Relaxed structures: amorphous SiO2/HfO2 with an oxide layer of 75% Mo and 25% Al

Each slab has the added oxide between SiO2 below and HfO2 above. Learned potentials melted, quenched and relaxed it. DFT then relaxed only its middle, for up to 12 steps.

A slab (Al2Hf24Mo6O117Si24), relaxed in r2SCAN:
173
Lattice="10.5 0 0 0 10.5 0 0 0 30" pbc="T T F"
O 7.79 6.24 5.144
O 10.41 6.859 5.135
O 4.939 6.402 5.196
O 6.233 4.165 5.37
O 9.533 4.225 5.475
O 2.525 7.428 5.519
O 0.733 9.463 5.506
O 2.498 0.951 5.685
Si 6.339 5.727 5.7
Si 9.263 5.832 5.727
O 10.414 1.648 5.791
O 7.831 2.153 5.766
O 5.089 1.95 5.928
Si 0.988 7.881 5.855
Si 1.001 0.464 6.133
Si 6.422 2.822 6.237
Si 9.294 2.764 6.2
Si 3.802 6.824 6.311
Si 3.625 1.691 6.596
O 2.949 3.075 7.083
O 3.467 5.588 7.345
O 6.349 5.993 7.306
O 4.55 7.909 7.277
O 9.305 6.053 7.351
O 0.857 7.606 7.457
O 0.977 0.293 7.738
O 1.061 4.887 7.694
O 3.947 0.714 7.83
O 9.174 3.035 7.824
O 6.599 3.22 7.824
O 7.126 8.416 7.781
Si 2.572 4.368 7.957
Si 5.906 7.375 8.012
Si 0.24 6.236 8.087
O 9.079 9.995 8.47
O 6.504 0.295 8.574
Si 7.905 3.385 8.801
Si 7.565 9.588 8.8
Si 0.018 0.006 8.986
Si 4.987 0.623 9.095
O 2.632 3.982 9.519
O 8.279 4.769 9.529
O 5.758 7.163 9.613
O 0.289 6.453 9.671
O 10.382 1.336 9.904
O 4.913 2.059 9.872
O 0.676 9.354 9.896
O 7.708 2.353 10.033
O 7.394 9.12 10.346
O 4.603 10.014 10.259
Si 6.737 7.698 10.805
O 8.037 6.782 11.01
Si 2.356 3.938 11.121
Si 8.441 5.258 11.07
Si 0.565 6.294 11.256
Si 0.07 1.62 11.489
Si 4.697 2.293 11.465
Si 1.014 9.254 11.467
Si 7.661 2.621 11.625
O 1.213 2.813 11.57
O 1.916 5.444 11.562
O 2.591 9.206 11.704
O 3.843 3.647 11.752
O 9.902 5.281 11.756
Si 3.922 10.093 11.77
O 3.66 1.177 11.996
O 7.594 4.211 11.968
O 0.504 7.771 11.952
O 0.457 0.154 12.153
O 9.106 2.033 12.159
O 6.191 2.119 12.17
O 6.034 7.643 12.213
O 4.66 9.692 13.125
Al 5.782 8.528 13.622
O 3.451 5.384 14.26
O 7.05 9.762 14.278
O 9.014 6.766 15.087
O 5.594 7.611 15.092
O 2.876 1.823 15.319
O 5.719 1.382 15.358
O 8.767 1.057 15.471
Mo 7.187 0.288 15.695
O 2.276 7.286 15.834
Mo 3.134 5.479 15.899
Mo 4.24 2.177 16.212
O 1.717 4.611 16.205
O 4.397 3.963 16.392
O 9.037 4.28 16.385
Mo 9.041 6.076 16.606
O 1.343 9.774 16.583
O 7.003 9.476 16.897
Hf 5.708 7.84 16.964
O 4.074 9.195 17.034
Hf 9.142 2.391 17.069
Mo 2.395 8.576 17.076
O 4.171 6.453 17.439
O 0.032 6.646 17.387
O 7.451 6.631 17.427
O 7.34 1.534 17.522
O 0.345 1.682 17.545
O 4.05 1.464 17.794
O 1.966 8.061 18.832
O 8.99 2.73 19.09
O 5.757 7.835 19.141
O 2.449 2.651 19.282
O 9.163 5.364 19.309
O 9.158 7.871 19.338
O 2.293 0.186 19.436
O 9.165 0.24 19.439
O 2.206 5.513 19.408
O 5.512 0.22 19.462
Hf 0.508 1.324 19.474
O 5.842 5.28 19.532
Hf 0.356 6.61 19.538
Hf 7.31 1.406 19.61
Hf 4.115 6.341 19.552
Hf 7.481 6.623 19.685
O 5.358 2.676 19.78
Mo 3.898 1.5 19.909
Hf 9.15 3.943 20.777
Hf 2.138 3.999 20.813
O 3.862 7.942 20.823
Hf 2.163 9.186 20.807
Hf 5.655 9.182 20.789
Hf 9.176 9.249 20.803
O 0.401 2.797 20.854
O 7.385 2.886 21.017
Al 5.922 4.094 20.969
O 0.522 7.997 20.993
O 7.374 8.061 21.099
O 0.465 0.002 21.25
O 7.378 0.047 21.237
O 4.024 5.023 21.214
O 0.406 5.287 21.231
O 7.492 5.326 21.325
O 3.926 10.481 21.285
O 3.54 2.401 21.389
O 2.179 4.103 22.928
O 5.677 4.101 22.928
O 9.178 4.102 22.929
O 2.176 9.352 22.929
O 5.678 9.352 22.931
O 9.178 9.352 22.931
O 2.179 1.377 23.124
O 5.68 1.376 23.124
O 9.178 1.376 23.128
O 2.181 6.627 23.121
O 5.677 6.627 23.125
O 9.179 6.625 23.128
Hf 0.428 0.262 23.416
Hf 3.928 0.264 23.413
Hf 7.428 0.263 23.418
Hf 0.429 5.513 23.412
Hf 3.929 5.513 23.413
Hf 7.427 5.513 23.413
Hf 2.18 2.849 24.511
Hf 5.679 2.848 24.511
Hf 9.178 2.848 24.513
Hf 2.18 8.097 24.511
Hf 5.678 8.098 24.514
Hf 9.179 8.098 24.514
O 0.429 1.7 24.938
O 3.93 1.701 24.938
O 7.427 1.7 24.942
O 0.429 4.139 24.882
O 3.928 4.141 24.884
O 7.424 4.14 24.884
O 0.431 6.948 24.937
O 3.929 6.95 24.94
O 7.427 6.951 24.938
O 0.428 9.388 24.886
O 3.924 9.391 24.883
O 7.428 9.39 24.889

A slab (Al2Hf24Mo6O117Si24), relaxed in r2SCAN:
173
Lattice="10.5 0 0 0 10.5 0 0 0 30" pbc="T T F"
O 7.074 5.351 5.223
O 8.519 3.264 5.294
O 4.987 6.878 5.383
O 9.658 9.838 5.415
O 0.181 1.954 5.563
O 0.359 4.674 5.575
O 10.15 7.222 5.586
O 5.812 2.971 5.662
O 3.707 4.437 5.698
O 2.232 6.563 5.653
O 7.643 7.976 5.664
Si 7.146 3.866 5.892
Si 6.57 6.749 5.874
Si 9.993 3.36 5.986
Si 3.713 6.039 6.046
Si 9.18 8.419 6.091
Si 0.029 0.477 6.214
Si 0.732 6.16 6.155
O 3.584 1.677 6.306
Si 4.358 3.107 6.395
O 1.559 10.446 6.423
Si 2.772 0.63 7.265
O 7.267 3.893 7.516
O 6.54 6.491 7.462
O 9.819 3.483 7.597
O 3.912 6.239 7.65
O 9.779 0.637 7.659
O 9.44 8.628 7.71
O 0.684 6.24 7.785
O 3.672 9.899 7.866
O 4.418 3.445 7.965
O 2.139 1.494 8.493
Si 8.556 4.02 8.471
Si 5.299 6.483 8.474
Si 9.726 9.904 8.735
O 8.817 5.601 8.794
Si 10.293 6.243 9.144
O 5.257 7.962 9.076
Si 4.178 9.155 9.174
Si 4.423 3.891 9.51
O 5.334 5.262 9.57
O 0.575 10.201 9.635
O 8.422 9.996 9.688
O 8.398 3.138 9.803
Si 1.373 1.126 9.894
O 2.855 8.551 9.874
O 10.209 7.635 10.009
O 2.916 4.202 10.067
O 4.949 10.217 10.099
O 0.611 5.3 10.198
O 0.268 2.182 10.443
O 4.838 2.632 10.447
O 2.587 1.09 10.98
Si 9.282 2.562 11.046
Si 2.002 5.126 10.998
Si 8.279 10.164 11.299
O 2.879 6.426 11.396
Si 2.832 8.05 11.409
O 8.58 1.217 11.649
Si 3.921 1.864 11.579
Si 10.359 7.969 11.635
Si 5.229 9.894 11.666
O 6.821 9.682 11.838
O 1.387 8.443 12.024
O 9.385 9.204 11.985
O 4.188 8.678 12.097
O 9.353 3.666 12.198
O 4.81 0.765 12.394
O 1.421 4.573 12.472
O 9.972 6.662 12.463
O 3.494 2.925 12.671
O 6.94 7.057 12.8
Al 10.168 5.013 12.856
Al 2.261 3.506 13.643
O 1.045 2.33 14.208
Mo 6.883 7.485 14.414
O 5.784 3.832 14.534
O 5.624 9.104 14.602
O 10.188 5.026 14.662
O 8.227 8.822 14.712
O 3.028 4.466 14.9
O 5.191 6.558 15.031
O 3.64 0.662 15.148
O 7.853 6.322 15.244
Mo 4.744 4.834 15.376
O 10.417 10.115 15.379
Mo 0.321 1.425 15.587
Mo 5.067 10.427 15.699
Si 9.255 9.057 15.941
O 6.371 1.141 16.047
O 9.23 2.099 16.018
Mo 9.951 5.701 16.304
O 9.929 7.601 16.354
O 1.303 1.735 16.901
O 4.952 4.452 17.103
O 8.711 4.815 17.149
O 0.908 5.146 17.083
O 8.445 9.761 17.161
O 4.739 9.687 17.261
Hf 7.831 1.487 17.444
O 1.269 9.753 17.721
O 7.152 2.942 18.603
O 9.273 0.978 18.812
O 6.621 0.471 18.928
O 3.033 3.276 18.962
O 10.148 3.382 19.037
O 3.127 5.768 19.001
O 6.618 8.433 19.044
O 3.141 8.462 19.047
O 6.594 5.544 19.124
O 10.058 5.942 19.101
O 3.138 0.396 19.243
Hf 4.736 4.522 19.155
Hf 1.355 4.475 19.29
Hf 8.435 4.522 19.325
Mo 1.624 9.565 19.345
O 10.226 8.882 19.395
Hf 4.923 9.617 19.364
Hf 8.328 9.597 19.358
Hf 6.694 1.805 20.537
Hf 3.136 1.927 20.503
Hf 10.043 1.899 20.492
O 5.003 2.948 20.466
Hf 3.168 7.011 20.584
Hf 6.615 7.006 20.552
Hf 10.13 7.185 20.627
O 1.146 0.385 20.743
O 1.363 2.939 20.775
O 8.337 3.021 20.841
O 1.483 8.187 20.816
O 4.874 8.167 20.822
O 8.328 8.153 20.829
O 4.992 0.431 20.989
O 8.316 0.384 21.024
O 1.387 5.648 20.985
O 4.81 5.626 20.985
O 8.37 5.678 21.03
O 3.109 1.543 22.664
O 6.614 1.54 22.664
O 10.111 1.543 22.667
O 3.108 6.794 22.666
O 6.613 6.79 22.661
O 10.114 6.791 22.661
O 3.112 4.264 22.86
O 6.612 4.263 22.854
O 10.113 4.263 22.863
O 3.111 9.516 22.863
O 6.613 9.512 22.857
O 10.111 9.514 22.858
Hf 1.36 0.13 23.15
Hf 4.863 0.128 23.146
Hf 8.362 0.13 23.148
Hf 1.363 5.38 23.149
Hf 4.862 5.378 23.145
Hf 8.363 5.378 23.144
Hf 3.112 2.792 24.25
Hf 6.612 2.792 24.247
Hf 6.612 8.04 24.247
Hf 10.111 8.041 24.247
Hf 10.111 2.792 24.253
Hf 3.111 8.042 24.251
O 1.362 1.497 24.624
O 4.861 1.496 24.619
O 8.362 1.497 24.623
O 1.36 6.747 24.624
O 4.864 6.745 24.619
O 8.363 6.746 24.617
O 1.362 3.94 24.677
O 4.863 3.938 24.672
O 8.358 3.94 24.674
O 1.359 9.19 24.675
O 4.863 9.187 24.673
O 8.361 9.188 24.674

A slab (Al2Hf24Mo6O117Si24), relaxed in r2SCAN:
173
Lattice="10.5 0 0 0 10.5 0 0 0 30" pbc="T T F"
O 1.726 0.815 5.182
O 8.563 4.352 5.235
O 8.873 7.211 5.315
O 9.904 9.843 5.303
O 4.494 1.259 5.381
O 7.326 1.817 5.506
O 9.898 2.016 5.54
O 2.766 3.223 5.563
Si 0.227 0.651 5.844
O 5.592 3.574 5.787
O 6.58 5.995 5.844
Si 2.967 1.622 5.874
Si 8.563 2.838 5.921
Si 8.208 5.837 5.891
Si 5.797 2.002 6.048
O 1.761 5.754 6.068
Si 9.53 8.482 6.13
Si 2.728 4.519 6.517
Si 5.654 4.928 6.652
O 0.451 7.987 6.684
O 4.114 5.325 6.778
Si 1.43 6.865 7.219
O 8.553 8.902 7.344
O 0.432 0.506 7.46
O 2.876 1.287 7.468
O 8.455 3.114 7.535
O 8.64 5.703 7.462
O 5.712 1.647 7.619
O 2.737 7.598 7.849
O 2.188 3.916 7.932
O 6.353 4.644 8.099
Si 7.969 4.474 8.309
Si 1.719 0.686 8.443
O 0.811 6.047 8.471
Si 8.082 9.222 8.841
O 6.681 10.021 8.762
Si 5.965 0.936 9.028
O 2.304 9.864 9.001
Si 1.613 4.81 9.184
Si 2.398 8.321 9.271
O 1.509 1.686 9.688
O 7.63 7.873 9.711
O 9.416 9.741 9.664
O 8.34 4.506 9.849
O 4.66 0.575 9.927
O 6.889 1.886 9.948
O 3.752 8.094 10.035
O 1.025 8.058 10.146
O 0.548 4.105 10.153
O 2.825 5.268 10.235
Si 10.496 9.171 10.793
Si 7.1 7.543 11.226
Si 1.572 1.306 11.266
Si 8.128 4.66 11.443
O 5.548 7.083 11.385
O 0.916 10.365 11.39
Si 4.446 0.498 11.54
Si 4.232 7.978 11.542
Si 7.035 1.921 11.573
Si 0.44 3.942 11.762
O 7.819 6.193 11.786
O 3.072 1.276 11.866
O 7.08 3.517 11.928
Si 2.877 5.492 11.854
O 8.267 0.994 12.009
O 0.795 2.418 12.134
O 9.692 8.747 12.101
O 7.097 8.857 12.139
O 4.322 9.482 12.136
O 5.664 1.303 12.246
O 9.477 4.307 12.257
O 3.148 7.022 12.304
O 1.485 4.964 12.475
Al 8.418 9.845 12.57
O 4.044 4.609 12.675
O 7.609 2.249 14.312
O 8.322 10.144 14.375
Mo 4.166 4.426 14.518
O 2.825 3.555 15.017
O 5.625 3.622 15.197
O 4.034 6.1 15.19
Mo 7.779 1.004 15.381
O 6.125 10.44 15.689
O 6.57 6.898 16.027
O 10.427 3.823 16.065
O 9.604 6.395 16.11
O 9.479 1.249 16.154
O 0.641 9.495 16.479
O 4.416 8.752 16.932
Al 6.166 3.588 16.977
O 1.857 5.503 17.019
Hf 4.818 6.546 17.029
Mo 8.069 6.839 17.009
O 4.062 1.208 17.127
O 7.009 1.918 17.059
Mo 0.161 5.081 17.125
O 7.517 4.752 17.244
Mo 5.129 10.358 17.172
Mo 0.094 0.363 17.3
O 4.764 4.663 17.406
O 8.224 8.48 17.37
O 1.346 1.601 17.534
O 9.2 0.229 18.592
O 9.162 6.128 18.571
O 0.561 4.117 18.735
O 6.381 6.611 18.732
O 6.202 10.416 18.715
O 3.683 6.875 18.779
O 1.105 10.078 19.043
O 3.661 10.091 19.036
O 6.198 3.211 19.051
O 8.755 3.178 19.09
O 1.152 6.861 19.139
Hf 7.626 1.537 19.239
O 3.183 3.225 19.184
Hf 2.418 5.113 19.246
Hf 2.541 1.325 19.255
Hf 7.625 4.867 19.323
Hf 2.423 8.455 19.468
Hf 4.826 3.299 20.544
Hf 10.217 3.284 20.532
Hf 5.21 6.831 20.477
Hf 10.181 6.777 20.521
O 9.169 8.462 20.461
Hf 10.139 10.162 20.53
O 3.912 5.143 20.647
Hf 5.133 10.14 20.571
O 3.969 1.426 20.739
O 9.109 1.425 20.789
O 1.19 1.645 20.757
O 9.095 5.029 20.827
O 3.857 8.4 20.85
O 6.474 1.348 20.93
O 1.224 4.931 20.968
O 6.379 5.037 20.966
O 1.164 8.542 21.044
O 6.353 8.511 20.982
O 0.031 3.245 22.621
O 5.281 3.246 22.627
O 0.029 6.747 22.622
O 5.279 6.748 22.627
O 0.029 10.245 22.622
O 5.278 10.246 22.628
O 2.56 3.246 22.821
O 7.808 3.247 22.824
O 2.558 6.746 22.821
O 7.806 6.749 22.825
O 2.557 10.247 22.822
O 7.806 10.247 22.825
Hf 1.446 1.497 23.105
Hf 6.695 1.498 23.113
Hf 1.447 4.995 23.106
Hf 6.697 4.997 23.111
Hf 1.445 8.496 23.106
Hf 6.693 8.498 23.114
Hf 4.032 3.245 24.211
Hf 9.284 3.246 24.209
Hf 4.03 6.745 24.212
Hf 9.282 6.747 24.209
Hf 4.029 10.246 24.212
Hf 9.282 10.246 24.209
O 0.077 1.497 24.577
O 2.885 1.497 24.634
O 5.326 1.496 24.584
O 8.137 1.498 24.637
O 0.078 4.994 24.577
O 2.886 4.996 24.635
O 5.326 4.996 24.581
O 8.138 4.999 24.637
O 0.077 8.497 24.58
O 2.884 8.496 24.633
O 5.325 8.496 24.587
O 8.137 8.498 24.638

A slab (Al2Hf24Mo6O117Si24), relaxed in r2SCAN:
173
Lattice="10.5 0 0 0 10.5 0 0 0 30" pbc="T T F"
O 9.453 1.031 5.165
O 2.692 1.472 5.177
O 0.976 9.902 5.157
O 3.424 9.337 5.35
O 3.265 4.152 5.399
O 4.354 6.725 5.423
O 9.105 8.671 5.363
O 8.498 3.562 5.546
Si 9.963 10.041 5.676
O 0.69 3.065 5.795
O 5.934 4.643 5.835
Si 2.359 10.477 5.772
Si 2.338 2.895 5.927
O 8.193 6.123 5.89
Si 9.647 2.476 5.96
Si 4.397 5.188 6.038
Si 4.208 8.184 6.17
Si 7.524 4.675 6.275
O 5.645 8.907 6.448
Si 8.807 7.499 6.497
O 9.979 10.101 7.298
O 2.252 0.192 7.404
O 10.143 7.243 7.36
O 9.347 2.107 7.523
O 2.799 2.696 7.484
O 3.351 7.867 7.523
O 3.961 5.355 7.606
O 7.769 8.031 7.603
Si 6.704 9.219 7.633
O 7.481 0.161 7.65
O 7.533 4.379 7.861
Si 9.003 0.622 8.08
Si 2.952 1.328 8.348
Si 3.072 6.487 8.358
O 1.5 6.109 8.492
O 4.458 0.77 8.612
Si 0.03 6.682 8.789
O 5.96 9.161 9.069
Si 7.975 4.898 9.333
O 9.433 5.591 9.255
O 9.227 0.458 9.63
O 3.71 6.61 9.842
Si 5.028 10.283 9.77
O 2.342 1.577 9.86
O 6.771 5.887 9.853
O 0.123 7.859 9.864
O 4.675 3.902 10.317
O 3.823 9.422 10.426
O 8.101 3.739 10.466
Mo 5.048 5.527 10.577
O 5.864 0.714 10.793
Si 9.588 0.497 11.187
Si 1.894 1.465 11.428
O 0.279 1.552 11.422
Si 0.23 8.141 11.447
O 10.099 9.581 11.731
O 1.813 8.102 11.826
Si 3.085 9.15 11.856
O 8.263 0.881 11.969
O 2.393 0.1 12.135
Si 6.672 1.141 12.144
Si 7.861 3.795 12.08
O 4.968 5.796 12.232
O 9.736 7.069 12.176
O 6.634 2.772 12.406
O 2.369 2.586 12.538
O 7.704 5.357 12.522
O 7.184 7.958 12.781
O 9.174 3.33 12.907
Si 8.29 6.825 12.892
O 4.2 8.711 12.915
O 6.143 0.198 13.308
Al 5.865 8.978 13.375
Si 2.088 2.565 14.143
O 0.498 2.333 14.45
Si 9.477 2.827 14.393
O 8.841 6.702 14.499
O 0.954 9.347 14.524
O 2.678 1.176 14.876
O 2.641 3.82 14.936
O 5.602 4.594 14.994
O 8.448 1.821 15.07
O 1.083 6.146 15.109
O 6.058 8.746 15.156
O 9.317 4.184 15.375
Mo 1.953 10.15 15.606
Mo 9.94 5.864 15.657
Al 2.23 5.033 16.098
O 3.275 9.046 16.11
O 5.81 0.893 16.509
O 3.706 5.913 16.573
Mo 6.302 9.718 16.616
Mo 5.51 4.822 16.658
Hf 7.893 1.752 16.979
O 8 10.092 16.967
O 0.86 4.511 17.107
O 9.569 6.711 17.146
O 0.98 10.412 17.079
O 6.901 3.546 17.2
O 6.189 6.358 17.332
O 9.689 2.012 17.743
Hf 3.528 7.711 17.669
O 4.53 3.806 17.839
O 1.749 7.053 17.846
O 5.441 8.87 17.923
Hf 0.304 3.22 18.744
Hf 0.192 6.475 18.918
O 7.251 1.673 19.036
O 9.529 4.807 18.954
O 2.671 9.242 18.964
O 7.811 8.194 19.148
Hf 0.86 10.207 19.17
Hf 5.982 3.244 19.261
O 1.616 1.643 19.375
Hf 6.356 6.955 19.401
O 1.661 4.899 19.509
O 6.977 5.038 19.482
O 0.003 8.398 19.469
O 4.346 7.328 19.59
O 4.562 2.213 20.046
O 9.672 0.04 20.291
O 4.436 4.83 20.404
O 9.671 2.987 20.58
Hf 3.128 1.3 20.838
Hf 8.265 1.375 20.792
Hf 8.553 4.8 20.761
O 9.682 6.522 20.841
Hf 8.786 8.553 20.773
Hf 3.341 8.677 20.814
Mo 2.809 4.942 20.899
O 4.391 10.219 21.051
O 1.781 10.094 21.209
O 7.104 3.171 21.259
O 2.253 6.671 21.314
O 7.08 6.841 21.302
O 2.236 3.251 21.384
O 7.394 10.124 21.351
O 3.11 1.442 22.947
O 8.361 1.442 22.949
O 3.11 4.936 22.945
O 3.108 8.441 22.943
O 8.357 8.439 22.948
O 8.359 4.938 22.95
O 0.582 1.445 23.144
O 5.832 1.437 23.137
O 0.58 4.94 23.141
O 5.831 4.934 23.142
O 0.58 8.441 23.143
O 5.83 8.435 23.14
Hf 1.699 3.192 23.431
Hf 6.949 3.186 23.43
Hf 1.694 6.69 23.427
Hf 6.945 6.686 23.431
Hf 1.696 10.192 23.429
Hf 6.947 10.187 23.43
Hf 4.364 1.436 24.531
Hf 9.613 1.441 24.534
Hf 4.361 4.934 24.531
Hf 9.612 4.938 24.534
Hf 4.359 8.435 24.528
Hf 9.609 8.439 24.533
O 3.069 3.19 24.907
O 8.318 3.19 24.907
O 3.065 6.691 24.898
O 8.314 6.692 24.905
O 3.066 10.187 24.902
O 8.315 10.19 24.905
O 0.261 3.192 24.96
O 5.511 3.183 24.956
O 0.257 6.688 24.956
O 5.506 6.684 24.955
O 0.257 10.191 24.955
O 5.508 10.186 24.952

A slab (Al2Hf24Mo6O117Si24), relaxed in r2SCAN:
173
Lattice="10.5 0 0 0 10.5 0 0 0 30" pbc="T T F"
O 9.097 1.572 5.061
O 8.231 4.339 5.149
O 7.171 6.848 5.151
O 8.261 9.441 5.207
O 0.413 10.182 5.45
Si 9.341 0.075 5.712
O 5.529 4.785 5.822
Si 7.1 5.345 5.831
Si 7.196 8.347 5.839
O 3.192 10.084 5.802
Si 8.939 3.014 5.853
O 5.653 8.899 5.857
O 5.599 0.946 6.035
O 2.897 3.779 6.274
O 10.487 3.394 6.364
Si 4.717 10.113 6.422
Si 1.708 10.411 6.434
O 1.726 1.472 6.873
O 7.702 2.66 6.877
Si 1.526 3.075 6.938
Si 4.393 4.19 6.88
Si 6.295 1.896 7.174
O 9.164 0.213 7.33
O 7.541 5.536 7.391
O 7.702 8.119 7.368
O 5.116 2.912 7.576
O 1.435 9.415 7.69
O 4.487 10.1 8.031
O 4.138 5.215 8.113
Si 7.386 6.855 8.335
O 6.744 0.899 8.365
O 1.603 3.578 8.471
Si 8.28 0.438 8.65
O 5.848 6.997 8.834
Si 1.579 9.614 9.323
O 9.007 1.682 9.401
Si 4.804 5.828 9.432
Si 4.466 0.148 9.59
O 8.393 6.627 9.583
O 1.362 8.062 9.703
O 8.093 9.759 9.761
O 4.539 1.763 9.866
O 0.521 0.183 9.955
Si 1.511 3.908 10.022
O 2.978 10.123 9.969
O 1.185 5.487 10.192
O 3.638 6.647 10.2
O 5.28 4.48 10.286
Si 10.179 1.482 10.497
Si 2.059 6.834 10.464
O 5.572 9.963 10.561
O 0.453 2.889 10.662
O 2.906 3.661 10.745
Si 4.421 3.122 10.779
Si 7.06 9.522 11.026
Si 8.279 6.881 11.184
O 7.076 7.943 11.361
O 9.694 7.477 11.738
O 9.552 1.25 11.95
O 1.867 7.235 12.021
O 7.93 5.592 12.078
O 4.591 2.666 12.318
O 7.608 10.169 12.405
O 6.992 2.122 12.623
Si 0.424 7.211 12.724
Si 8.241 1.104 12.887
O 0.318 5.699 13.38
Si 5.585 2.047 13.462
O 5.782 5.432 13.62
Si 7.383 5.455 13.612
O 0.496 8.31 13.925
O 5.285 0.553 14.055
O 2.887 9.756 14.344
O 8.674 1.405 14.393
O 8.169 4.325 14.402
O 7.788 6.928 14.383
O 3 4.293 14.632
O 2.403 6.712 14.633
O 0.271 3.384 14.712
Mo 1.288 4.823 14.689
O 5.446 2.967 14.774
Al 4.832 4.572 14.776
Al 8.962 2.956 15.123
Mo 2.003 8.377 15.051
O 9.105 9.227 15.332
Hf 4.524 10.104 15.624
Mo 7.918 8.14 15.74
O 3.881 8.207 15.976
O 0.396 0.749 16.156
O 0.8 5.519 16.231
O 6.436 9.154 16.151
O 5.306 5.376 16.331
O 3.146 0.971 16.495
O 1.54 8.697 16.742
O 8.757 2.96 16.854
Mo 1.556 1.322 17.21
O 1.345 3.052 17.294
O 8.406 7.382 17.273
O 7.949 0.374 17.725
O 5.922 3.209 17.777
O 4.6 9.817 17.797
O 3.426 4.724 17.945
Hf 3.332 8.143 17.996
Mo 5.263 4.868 18.059
Hf 1.404 5.033 18.16
Hf 7.685 2.258 18.271
Hf 6.523 9.775 18.425
O 1.859 6.867 18.741
O 4.746 6.964 18.715
O 9.996 5.261 18.871
O 6.864 5.395 18.916
O 1.207 0.761 19.035
O 6.086 0.972 19.389
Hf 8.566 6.917 19.368
O 6.988 8.236 19.615
O 10.143 7.894 19.865
O 8.347 3.211 19.976
O 1.577 4.103 19.95
O 4.86 4.325 20.014
O 3.136 8.733 19.963
O 9.226 0.475 20.199
Mo 0.317 0.708 20.651
Hf 10.045 4.387 20.672
Hf 1.482 7.607 20.696
Hf 4.875 7.628 20.729
Hf 6.798 4.396 20.876
Hf 4.912 1.033 21.001
O 3.352 2.211 20.996
O 8.498 5.644 20.976
Hf 3.162 4.24 21.137
O 3.266 6.34 21.112
O 0.275 2.402 21.369
O 5.293 9.546 21.41
O 0.839 9.645 21.399
O 6.027 2.574 21.543
O 0.625 5.938 21.506
O 5.925 6.117 21.519
O 2.025 0.788 23.093
O 7.277 0.796 23.1
O 2.027 4.292 23.094
O 7.277 4.286 23.1
O 2.027 7.79 23.098
O 7.276 7.79 23.099
O 4.749 0.792 23.289
O 9.998 0.79 23.288
O 4.749 4.29 23.292
O 9.999 4.292 23.291
O 4.75 7.79 23.293
O 9.998 7.791 23.292
Hf 0.614 2.541 23.575
Hf 5.867 2.541 23.585
Hf 0.615 6.042 23.581
Hf 5.864 6.039 23.582
Hf 0.614 9.541 23.579
Hf 5.864 9.542 23.58
Hf 3.277 0.789 24.678
Hf 8.53 0.79 24.683
Hf 3.277 4.288 24.681
Hf 8.53 4.289 24.684
Hf 3.279 7.789 24.682
Hf 8.529 7.79 24.683
O 1.984 2.541 25.048
O 4.425 2.538 25.107
O 7.234 2.543 25.062
O 9.678 2.539 25.104
O 1.984 6.041 25.055
O 4.425 6.039 25.107
O 7.234 6.042 25.055
O 9.676 6.04 25.106
O 1.984 9.544 25.053
O 4.425 9.54 25.104
O 7.234 9.544 25.053
O 9.676 9.541 25.107
